Relaxed structures: amorphous As24Ge11.5Se64.5

A learned potential made each cell by melting and quenching, and set its density. DFT then relaxed only the atoms.

A cell of the glass (As20Ge9Se53), relaxed in r2SCAN-D3:
82
Lattice="13.6925 0 0 0 13.6925 0 0 0 13.6925" pbc="T T T"
Se 5.097 8.847 0.036
Se 0.54 2.617 0.12
Se 11.444 5.391 0.078
Ge 2.793 8.74 0.508
Se 11.168 9.191 0.49
As 7.603 4.109 0.675
Se 5.187 4.18 0.74
Se 7.844 6.494 0.69
As 12.635 7.37 0.681
Se 3.438 0.701 1.311
Ge 5.667 9.318 2.323
Se 11.367 0.712 2.645
Se 2.416 8.455 2.848
Se 7.969 9.329 2.826
Se 8.333 3.799 2.93
Se 5.229 11.579 2.884
As 8.144 1.353 3.095
Se 12.131 4.008 3.079
Se 2.062 3.755 3.499
Se 4.498 7.611 3.51
As 11.822 12.122 3.482
Se 5.749 1.13 3.593
Se 1.129 1.504 3.648
Se 0.557 12.315 3.678
As 0.31 5.28 3.827
As 7.362 11.397 4.014
Se 12.773 8.539 4.197
As 12.518 1.993 4.339
Se 9.853 6.648 4.834
Se 8.652 1.367 5.446
As 10.645 8.922 5.368
As 7.622 7.075 5.543
As 6.408 2.328 5.61
Se 11.284 12.152 5.732
As 3.359 0.725 5.99
Se 6.317 10.421 5.985
As 0.65 11.779 6.064
Se 3.053 12.022 6.243
Se 3.868 5.016 6.307
Se 13.595 5.28 6.254
Ge 13.482 7.659 6.284
Se 1.937 8.53 6.712
Se 7.972 9.077 6.924
Se 13.609 0.213 6.985
Se 5.385 0.956 7.31
Se 7.711 5.457 7.351
Se 11.658 8.539 7.559
Se 1.885 1.322 7.789
Ge 5.446 5.788 7.922
As 2.574 4.979 8.32
Se 4.875 8.061 8.483
As 2.588 7.522 8.814
Se 9.419 1.856 9.05
Se 7.876 12.161 9.317
Se 11.151 11.977 9.384
Se 12.295 4.188 9.712
Se 4.531 4.547 9.709
Se 1.476 12.124 10.048
Se 12.515 6.439 10.056
Se 13.239 1.409 10.347
Se 5.947 13.006 10.303
As 9.542 13.483 10.421
Ge 10.197 3.381 10.668
Ge 12.954 12.78 10.685
Se 8.657 5.167 10.897
Se 13.468 9.371 10.876
As 1.986 10.164 11.296
Se 3.625 1.742 11.657
As 10.153 8.731 12.021
As 0.01 7.336 12.085
Se 7.907 9.431 12.425
Ge 12.558 1.501 12.625
Se 2.3 6.959 12.569
Ge 9.545 6.409 12.724
As 6.125 12.543 12.722
Se 10.389 2.434 12.853
Se 8.355 11.692 12.993
Se 12.417 12.825 13.016
As 1.96 0.756 13.096
Se 7.044 0.989 13.406
Se 1.661 10.734 13.647
Ge 4.895 1.976 13.657

A cell of the glass (As18Ge9Se50), relaxed in r2SCAN-D3:
77
Lattice="13.411 0 0 0 13.411 0 0 0 13.411" pbc="T T T"
As 1.52 12.579 0.525
Se 1.281 6.346 0.595
Se 9.285 1.612 1.048
As 8.855 5.303 0.972
Se 3.79 11.76 1.007
Se 4.613 7.929 1.119
Se 11.717 7.645 1.152
As 2.933 9.59 1.312
As 3.859 3.963 1.497
As 11.309 5.326 1.583
Se 1.494 4.32 1.788
As 6.941 1.46 1.887
Se 8.165 7.376 1.923
Se 3.543 1.701 2.304
As 10.595 12.372 2.255
Se 7.056 12.549 2.425
Se 12.069 0.856 2.628
As 10.22 8.024 3.019
Se 1.794 9.34 3.362
Se 4.966 4.715 3.495
Se 12.116 10.88 3.493
Se 10.828 5.875 3.882
As 8.844 12.875 4.046
Se 4.899 11.038 4.326
Ge 12.896 12.918 4.379
Ge 4.081 2.715 4.552
Se 13.136 3.167 4.816
Se 8.631 10.604 4.821
Se 1.8 13.122 4.868
As 3.22 9.664 5.33
Se 9.447 3.066 5.434
Se 1.717 6.235 5.598
Ge 1.946 3.808 5.667
Ge 6.031 1.23 5.858
Se 12.486 8.465 6.034
As 6.607 10.881 6.11
Ge 11.519 2.197 6.253
Se 1.748 11.309 6.348
Se 11.536 13.219 6.316
Se 6.446 8.524 6.558
Se 6.045 3.69 6.805
As 13.059 6.267 6.824
As 10.579 8.939 7.455
Se 4.488 0.433 7.634
As 8.486 2.83 7.697
Se 8.131 0.578 7.775
Se 2.129 3.443 8.047
Ge 4.359 2.676 8.229
Se 11.7 2.982 8.506
Se 10.23 6.82 8.48
Ge 5.857 8.688 8.861
Se 0.578 6.776 9.037
Se 4.359 10.56 9.02
Se 4.591 6.657 9.151
Se 11.773 10.244 9.203
As 10.876 1.067 9.772
As 6.259 5.169 10.108
As 7.399 11.522 10.056
Ge 11.939 6.959 10.156
Se 7.66 9.074 10.325
Se 4.866 3.243 10.489
Se 1.041 0.844 10.831
Se 9.185 2.409 10.885
Se 5.156 11.606 10.961
Se 11.485 9.055 11.197
Se 12.301 1.457 11.684
Se 11.465 5.192 11.664
Se 1.276 11.434 11.849
Se 9.207 5.902 12.039
Se 2.396 5.983 11.993
Se 8.764 11.96 12.013
As 4.33 7.506 12.134
Ge 8.316 0.849 12.434
Se 6.138 5.921 12.414
Se 2.173 1.249 12.841
Se 6.055 1.257 13.061
Se 1.071 9.448 13.173

A cell of the glass (As20Ge9Se52), relaxed in r2SCAN-D3:
81
Lattice="13.6326 0 0 0 13.6326 0 0 0 13.6326" pbc="T T T"
Se 3.561 9.325 0.107
As 12.575 13.239 0.355
Se 8.469 3.653 0.497
As 7.129 5.665 0.56
As 12.483 7.643 1.205
Se 5.452 8.739 1.353
Se 13.57 9.746 1.43
As 1.664 3.79 1.608
Se 8.665 7.127 1.778
Se 12.894 3.838 1.899
Se 2.094 1.486 2.068
Se 8.624 0.166 2.187
Se 5.734 4.809 2.301
Se 5.159 12.146 2.433
As 7.338 2.979 2.517
Se 12.678 13.162 2.778
Se 9.951 10.043 3.024
Ge 12.228 10.86 3.054
Se 2.716 6.593 3.279
As 5.146 9.99 3.461
Se 2.8 10.034 3.748
Ge 8.841 6.125 3.924
As 1.64 4.604 3.998
As 9.358 12.883 4.053
Se 8.944 3.788 4.184
As 5.716 13.57 4.266
Se 10.987 6.665 4.862
Se 3.424 3.305 5
Se 6.997 7.134 5.045
As 1.998 8.055 5.076
Ge 10.682 8.989 5.089
Se 13.297 2.118 5.238
Se 12.709 10.225 5.297
Se 7.426 12.335 5.417
Se 2.151 13.246 5.581
Ge 1.874 1.894 6.136
Se 4.364 12.807 6.152
Se 9.823 1.326 6.531
Se 0.561 5.839 6.471
Se 3.903 8.211 6.558
Se 9.189 9.6 6.825
Ge 12.086 1.73 7.227
Se 7.159 6.186 7.173
As 10.252 12.739 7.415
As 3.566 6.275 7.924
As 9.968 4.326 8.204
Ge 8.684 7.73 8.209
Se 12.453 13.29 8.294
Se 0.703 8.85 8.408
Se 1.912 2.485 8.474
Se 5.537 2.48 8.532
As 1.182 6.495 8.616
Se 12.107 3.446 8.853
Se 10.615 6.549 8.951
As 4.964 0.323 9.228
Se 8.671 12.913 9.255
Se 2.51 0.513 9.544
Se 11.29 10.087 9.74
Se 7.534 9 9.9
Se 4.461 7.185 10.017
Se 8.862 3.42 10.185
Ge 9.087 10.795 10.24
Se 7.339 5.185 10.489
Ge 5.385 3.777 10.55
Se 0.849 9.278 10.717
Se 3.64 5.3 11.133
Se 2.268 11.114 11.103
As 6.059 0.381 11.489
As 12.805 6.648 11.629
Se 11.39 4.734 11.946
As 4.496 10.483 11.861
As 11.666 10.397 12.098
Se 0.829 2.38 12.218
Se 5.192 2.382 12.441
Se 9.412 11.187 12.572
Se 4.363 12.753 12.658
Se 11.043 8.066 12.765
Ge 12.504 3.14 13.321
Se 11.024 1.292 13.361
Se 0.683 6.814 13.51
As 1.307 0.532 13.622

A cell of the glass (As20Ge10Se53), relaxed in r2SCAN-D3:
83
Lattice="13.7407 0 0 0 13.7407 0 0 0 13.7407" pbc="T T T"
Se 0.062 2.721 0.007
Se 3.905 1.63 0.219
Ge 2.388 3.259 0.212
Se 5.863 5.443 0.204
Se 5.944 12.55 0.464
As 7.553 10.8 0.69
As 7.371 0.794 0.873
Se 12.83 4.66 0.876
Se 8.933 7.445 1.306
Se 12.354 7.763 1.447
Se 12.624 11.922 1.397
Se 9.249 3.451 1.55
Se 9.275 13.39 1.786
As 2.343 6.834 2.339
As 1.105 11.982 2.304
As 10.587 1.635 2.443
Se 2.914 4.393 2.391
As 4.446 9.742 2.533
Se 6.217 1.551 2.885
Se 6.873 9.838 2.938
Se 0.441 0.242 3.477
Ge 7.956 3.026 3.513
Se 4.306 7.568 3.543
As 0.764 3.952 3.556
Se 1.094 10.042 3.791
Se 0.92 6.311 4.23
As 6.464 12.015 4.154
Se 4.178 11.216 4.444
Se 11.45 11.742 4.608
As 2.413 0.799 4.699
Se 9.782 2.038 4.687
Se 7.005 4.836 4.694
As 11.791 7.672 4.842
As 5.081 3.467 5.219
Ge 12.88 9.916 5.205
Se 1.53 2.882 5.603
Se 9.649 8.178 5.878
Se 7.582 11.134 6.097
Se 11.802 13.326 6.338
Se 3.782 5.156 6.38
Se 5.8 0.073 6.713
Se 2.298 13.171 6.659
Se 12.684 6.579 6.815
Se 5.075 7.047 6.788
As 8.164 13.287 6.985
Se 5.605 2.335 7.295
Ge 0.084 12.521 7.319
Se 13.642 10.165 7.419
Ge 10.52 6.975 7.696
Se 12.291 2.519 7.888
Se 9.209 5.024 7.988
Se 7.335 8.473 8.42
Se 1.907 3.354 8.946
As 6.173 6.428 8.852
Ge 10.729 3.713 9.214
Se 8.256 12.582 9.291
Se 13.666 13.289 9.547
Se 10.884 8.334 9.595
As 10.255 0.164 9.68
Se 3.975 0.247 9.99
As 13.577 2.767 9.951
Se 2.443 10.381 10.079
Se 9.227 2.242 10.357
As 8.662 8.701 10.442
Se 12.343 4.887 10.457
Ge 2.067 12.667 10.508
Se 5.246 3.377 10.605
Se 4.638 7.277 10.57
As 3.094 2.318 10.847
Se 8.366 6.489 11.388
As 11.794 11.109 11.371
Ge 4.657 5.307 11.868
Se 10.697 13.179 11.941
As 3.213 9.873 12.263
Se 2.389 5.142 12.47
Se 1.438 13.19 12.741
Se 10.32 10.031 13.018
Ge 13.62 11.422 13.03
Se 6.154 9.349 13.09
Ge 7.28 7.237 13.362
As 10.745 7.649 13.434
Se 1.213 9.458 13.486
Se 0.035 6.802 13.611

A cell of the glass (As18Ge9Se50), relaxed in r2SCAN-D3:
77
Lattice="13.411 0 0 0 13.411 0 0 0 13.411" pbc="T T T"
Se 1.502 0.937 0.191
As 4.893 7.417 0.221
Ge 0.852 12.105 0.354
Se 11.931 11.975 0.82
Se 6.424 2.36 1.174
As 6.94 4.717 1.184
As 10.474 5.184 1.19
Se 6.981 8.191 1.202
Se 12.749 4.341 1.323
As 0.28 9.099 1.34
Se 2.867 3.445 2.142
Se 1.725 10.83 2.182
Se 1.641 7.318 2.286
Se 9.62 9.873 2.293
As 1.857 1.296 2.537
Se 10.111 1.873 2.452
Se 4.005 0.19 2.813
Se 5.398 5.481 2.923
As 4.897 2.432 3.047
Ge 11.806 9.239 3.011
Se 7.145 12.294 3.049
Ge 13.37 5.868 3.053
As 6.783 7.419 3.451
Se 11.34 6.957 3.612
Ge 8.668 0.513 3.819
Se 4.994 8.911 4.177
Se 11.447 2.156 4.349
As 8.549 10.745 4.291
Se 0.617 4.637 5.028
Se 12.323 10.444 4.986
Se 10.067 12.474 5.062
Se 7.661 2.086 5.284
Se 0.538 8.689 5.387
Se 2.601 11.989 5.562
Ge 9.776 2.996 5.853
Se 9.564 5.342 6.096
Se 4.079 5.592 6.166
Ge 4.793 7.872 6.302
Se 3.918 1.828 6.352
Se 1.761 6.118 6.417
Ge 1.785 10.138 6.765
Se 7.022 7.813 7.129
As 3.259 13.25 7.52
As 2.347 3.004 7.838
Se 3.462 8.938 7.95
Se 10.436 2.47 8.079
Se 1.262 0.904 8.39
Ge 9.489 4.644 8.356
As 12.364 8.863 8.368
Se 0.208 10.93 8.353
As 10.357 12.223 8.94
Se 7.225 4.456 9.057
Se 6.822 6.779 9.217
Se 6.381 11.694 9.193
Se 10.309 9.822 9.334
As 5.632 0.578 9.577
Se 3.919 3.58 9.611
Se 10.698 6.193 9.657
Se 0.201 3.835 10.065
Se 0.467 7.963 10.058
Ge 8.337 12.377 10.37
Se 7.657 1.2 10.796
Se 11.625 13.073 10.796
As 3.607 11.494 11.039
As 13.274 5.956 11.266
Se 4.021 0.396 11.433
As 2.232 3.586 11.375
As 9.226 6.034 11.668
Se 5.429 8.708 11.679
Se 1.354 10.991 11.762
Se 2.152 5.877 12.108
As 11.199 11.074 12.076
Se 8.797 11.274 12.451
Se 9.811 3.898 12.608
Se 5.605 5.315 12.653
Se 5.108 10.77 12.757
Se 10.614 7.215 13.246

A cell of the glass (As20Ge9Se53), relaxed in r2SCAN-D3:
82
Lattice="13.6925 0 0 0 13.6925 0 0 0 13.6925" pbc="T T T"
Se 9.46 8.101 0.024
Ge 11.584 9.139 0.25
Se 1.767 10.338 0.173
As 1.634 1.551 0.625
Se 3.462 13.651 0.744
Se 11.201 2.046 0.827
Se 8.514 4.727 0.813
As 7.001 2.82 0.868
Se 4.84 3.869 1.056
As 7.626 10.905 1.344
As 5.542 9.503 1.422
Se 6.49 7.333 1.816
Se 11.766 5.651 1.866
Se 11.368 12.274 1.912
As 10.245 3.795 2.223
Se 6.561 12.846 2.343
As 8.813 7.715 2.36
Se 12.533 8.832 2.382
Se 0.551 0.979 2.729
As 13.332 11.124 2.688
Se 8.664 9.912 3.271
As 9.204 0.597 3.613
Se 13.101 4.791 3.586
As 2.555 1.787 3.738
Se 2.858 11.435 4.009
Se 7.861 2.466 4.42
Se 4.751 8.387 4.628
As 6.437 12.01 4.625
Se 11.101 1.3 4.998
Se 12.696 11.254 4.999
Ge 3.163 13.531 5.108
Se 8.689 12.626 5.26
As 2.489 5.078 5.431
Se 7.868 6.11 5.547
Se 11.897 5.098 5.595
Se 5.417 0.23 5.709
Se 1.651 2.835 5.683
Ge 1.243 11.23 5.772
Se 4.757 4.55 5.975
As 9.534 2.742 6.136
Ge 5.643 6.752 6.095
As 4.16 9.602 6.636
Se 10.264 8.892 6.693
As 13.327 6.716 6.76
Se 1.758 9.195 6.847
Se 1.667 13.249 6.954
As 9.518 6.608 7.277
Se 1.511 5.473 7.6
Se 7.229 10.952 7.658
Se 8.563 1.187 7.792
Se 4.899 7.807 8.083
Se 12.189 2.58 8.275
Ge 8.831 9.441 8.468
Se 12.92 10.546 8.697
Se 12.381 6.736 8.972
Se 11.063 11.893 9.129
Se 8.214 7.28 9.182
Se 4.224 12.089 9.202
Ge 10.068 2.086 9.322
Se 4.587 2.165 9.481
Ge 11.883 4.503 9.664
Se 9.494 4.352 9.838
As 6.238 11.012 9.871
Se 0.853 11.176 10.274
Se 9.739 10.463 10.425
As 4.77 0.117 10.826
Se 2.601 7.88 10.843
Se 7.053 13.031 10.905
Se 3.149 3.09 11.075
Se 10.395 0.947 11.357
Se 5.641 6.142 11.596
Se 12.706 4.06 11.833
Ge 1.006 9.352 11.849
Se 6.799 2.527 12.125
Se 12.753 8.051 12.181
Ge 4.96 4.002 12.362
As 10.538 3.099 12.476
As 4.036 7.533 12.744
Se 5.475 9.47 12.693
As 2.337 12.42 12.703
Se 0.419 0.183 12.77
Se 11.572 11.473 13.419
